Relaxed surfaces of Zn3As2S2Cs4 (C2/m)

Miller indices refer to the conventional cell with roughly a = 17.2 Å, b = 6.2 Å, c = 13.1 Å, beta = 111.2°. A slab's termination, or an adsorbate's site, needn't be the most stable one. Unless it was free, the lattice is the bulk crystal's, which may come from another functional.

A (100) slab (8 As, 16 Cs, 8 S and 12 Zn atoms), relaxed in r2SCAN+rVV10:
44
Lattice="6.1899 0 0 0 13.1803 0 0 0 30.3677" pbc="T T F"
Cs 0 11.126 7.923
Cs 3.095 7.885 7.983
Cs 3.095 1.718 9.088
Cs 0 4.217 9.24
As 3.095 11.033 9.606
As 0 8.02 9.655
S 0 0.654 9.852
S 3.095 5.25 10.018
Zn 1.547 9.548 11.089
Zn 4.642 9.548 11.089
Zn 1.552 12.421 11.067
Zn 4.638 12.421 11.067
Zn 1.544 6.709 11.187
Zn 4.646 6.709 11.187
S 3.095 0.697 12.291
S 0 5.311 12.459
As 0 11.07 12.527
As 3.095 8.072 12.629
Cs 0 1.744 13.116
Cs 3.095 4.369 13.337
Cs 3.095 11.123 14.14
Cs 0 8.083 14.318
Cs 3.095 1.441 16.05
Cs 0 11.581 16.228
Cs 0 5.155 17.031
Cs 3.095 7.78 17.252
As 0 1.452 17.739
As 3.095 11.634 17.841
S 3.095 4.212 17.909
S 0 8.827 18.077
Zn 1.551 2.815 19.181
Zn 4.639 2.815 19.181
Zn 1.543 10.283 19.301
Zn 4.647 10.283 19.301
Zn 1.547 13.156 19.279
Zn 4.642 13.156 19.279
S 0 4.274 20.35
S 3.095 8.87 20.516
As 3.095 1.504 20.713
As 0 11.672 20.761
Cs 3.095 5.307 21.128
Cs 0 7.806 21.28
Cs 0 1.639 22.385
Cs 3.095 11.579 22.444

A (201) slab (8 As, 16 Cs, 8 S and 12 Zn atoms), relaxed in r2SCAN+rVV10:
44
Lattice="6.1899 0 0 -3.0949 18.5248 0 0 0 30.377" pbc="T T F"
Cs 0 3.703 8.201
Cs 0 18.444 8.712
S 3.095 3.177 9.368
Cs 3.095 15.525 10.11
As 0 0.533 10.284
Zn 1.547 2.388 11.05
Zn 4.643 2.388 11.05
S 0 4.222 11.527
As 0 16.372 11.573
Cs 3.095 5.471 11.853
Zn -1.546 18.345 12.268
Zn 1.546 18.345 12.268
Cs 0 12.734 12.781
As 3.095 1.798 12.957
S 3.095 14.01 13.049
Zn -1.54 15.822 13.516
Zn 1.54 15.822 13.516
Cs 3.095 10.545 13.976
As 3.095 17.659 14.272
Cs 0 2.548 14.388
Cs 0 6.727 14.479
S 0 10.001 15.15
S 0 15.069 15.227
Cs 0 18.344 15.898
Cs 3.095 3.998 15.989
As 3.095 7.411 16.105
Cs 3.095 14.525 16.401
Zn -1.54 9.249 16.861
Zn 1.54 9.249 16.861
S 3.095 11.06 17.328
As 0 4.748 17.42
Cs 0 12.337 17.596
Zn 1.546 6.726 18.109
Zn 4.644 6.726 18.109
Cs 0 1.075 18.524
S 3.095 2.323 18.85
As 0 8.698 18.804
Zn 1.548 4.157 19.327
Zn 4.642 4.157 19.327
As 3.095 6.013 20.093
Cs 3.095 9.545 20.267
S 0 3.369 21.009
Cs 0 6.627 21.665
Cs 3.095 2.843 22.176

A (40-1) slab (12 As, 24 Cs, 12 S and 18 Zn atoms), relaxed in r2SCAN+rVV10 with the first 38 atoms held:
66
Lattice="6.1899 0 0 3.0949 23.9829 0 0 0 31.772" pbc="T T F"
Zn 4.643 14.313 12.405
Zn 7.737 14.313 12.405
Cs 6.19 19.455 12.436
As 3.095 9.622 12.645
Cs 3.095 23.348 12.661
Cs 3.095 2.28 13.355
As 6.19 12.584 13.405
S 3.095 20.158 13.537
S 3.095 15.331 13.989
As 6.19 22.904 14.121
Cs 6.19 9.225 14.171
As 6.19 1.884 14.881
Cs 3.095 12.14 14.865
Cs 6.19 16.033 15.09
Zn 4.643 21.175 15.121
Zn 7.737 21.175 15.121
Cs 6.19 5.653 15.387
S 3.095 4.495 15.846
Zn 1.539 0 15.886
Zn 4.651 0 15.886
S 6.19 19.488 15.926
Cs 3.095 18.33 16.385
Zn 1.548 2.808 16.651
Zn 4.642 2.808 16.651
Cs 3.095 7.95 16.682
Cs 6.19 11.843 16.907
As 3.095 22.099 16.891
Cs 3.095 14.758 17.601
As 3.095 1.079 17.651
S 6.19 8.652 17.783
S 6.19 3.825 18.235
As 3.095 11.399 18.367
Cs 6.19 21.703 18.417
Cs 6.19 0.635 19.111
As 6.19 14.361 19.127
Cs 3.095 4.528 19.336
Zn 1.548 9.67 19.367
Zn 4.642 9.67 19.367
Cs 3.095 10.84 8.118
Cs 6.19 6.964 8.281
Cs 6.19 13.968 9.022
S 3.095 7.742 9.304
As 6.19 10.495 9.768
As 3.095 13.383 10.614
Zn 1.546 8.779 10.84
Zn 4.644 8.779 10.84
Cs 3.095 17.263 11.257
S 6.19 7.084 11.632
Zn 1.551 11.522 11.583
Zn 4.638 11.522 11.583
S 6.19 16.013 11.642
Cs 3.095 5.98 12.268
Cs 6.19 18.003 19.504
S 3.095 7.97 20.13
S 3.095 16.899 20.14
Zn 4.646 12.461 20.189
Zn 7.733 12.461 20.189
Cs 6.19 6.72 20.515
Zn 4.64 15.204 20.932
Zn 7.739 15.204 20.932
As 6.19 10.6 21.158
As 3.095 13.488 22.004
S 6.19 16.241 22.468
Cs 3.095 10.015 22.75
Cs 3.095 17.019 23.491
Cs 6.19 13.143 23.654

A (001) slab (4 As, 8 Cs, 4 S and 6 Zn atoms), relaxed in r2SCAN+rVV10:
22
Lattice="6.1899 0 0 -3.0949 8.5479 0 0 0 27.726" pbc="T T F"
Cs 0 0.161 8.154
S 3.095 0.539 9.375
Cs 3.095 3.919 9.752
S 0 2.725 10.298
Cs 0 6.252 11.139
Zn 1.557 1.054 11.159
Zn 4.632 1.054 11.159
As 3.095 7.752 11.866
As 3.095 1.866 13.001
Cs 0 3.29 13.572
Zn 1.542 0 13.863
Zn 4.648 0 13.863
Cs 3.095 5.258 14.154
As 0 6.682 14.725
As 0 0.796 15.86
Cs 3.095 2.296 16.587
Zn -1.538 7.494 16.567
Zn 1.538 7.494 16.567
S 3.095 5.823 17.428
Cs 0 4.629 17.974
S 0 8.009 18.351
Cs 3.095 8.386 19.572

A (100) slab (12 As, 24 Cs, 12 S and 18 Zn atoms), relaxed in r2SCAN+rVV10 with the first 24 atoms held:
66
Lattice="6.1899 0 0 0 13.1803 0 0 0 38.0941" pbc="T T F"
Cs 0 8.181 14.451
Cs 3.095 1.343 15.916
Cs 0 11.54 16.198
Cs 0 5.191 16.753
Cs 3.095 7.783 17.24
As 0 1.459 17.488
S 3.095 4.242 17.561
As 3.095 11.59 17.724
S 0 8.802 18.056
Zn 1.548 2.905 18.867
Zn 4.642 2.905 18.867
Zn 1.539 0 19.047
Zn 4.651 0 19.047
Zn 1.548 10.276 19.227
Zn 4.642 10.276 19.227
S 0 4.378 20.038
As 3.095 1.59 20.371
S 3.095 8.938 20.533
As 0 11.721 20.606
Cs 3.095 5.398 20.854
Cs 0 7.99 21.341
Cs 0 1.64 21.896
Cs 3.095 11.837 22.178
Cs 0 5 23.643
Cs 0 11.045 7.935
Cs 3.095 7.793 8.065
Cs 3.095 1.712 9.043
Cs 0 4.188 9.389
As 3.095 10.983 9.613
As 0 7.971 9.734
S 0 0.62 9.801
S 3.095 5.216 10.158
Zn 1.552 12.41 11.033
Zn 4.638 12.41 11.033
Zn 1.549 9.523 11.128
Zn 4.641 9.523 11.128
Zn 1.541 6.694 11.306
Zn 4.649 6.694 11.306
S 3.095 0.707 12.231
As 0 11.083 12.52
S 0 5.346 12.623
As 3.095 8.08 12.715
Cs 0 1.746 13.076
Cs 3.095 4.37 13.474
Cs 3.095 11.155 14.084
Cs 3.095 2.025 24.01
Cs 3.095 8.81 24.62
Cs 0 11.435 25.018
As 3.095 5.1 25.379
S 0 7.834 25.471
As 0 2.097 25.574
S 3.095 12.474 25.863
Zn 1.541 6.486 26.788
Zn 4.649 6.486 26.788
Zn 1.549 3.658 26.966
Zn 4.641 3.658 26.966
Zn 1.552 0.771 27.061
Zn 4.638 0.771 27.061
S 3.095 7.965 27.936
S 0 12.56 28.294
As 0 5.21 28.36
As 3.095 2.198 28.481
Cs 0 8.992 28.705
Cs 3.095 11.468 29.051
Cs 3.095 5.387 30.029
Cs 0 2.135 30.159
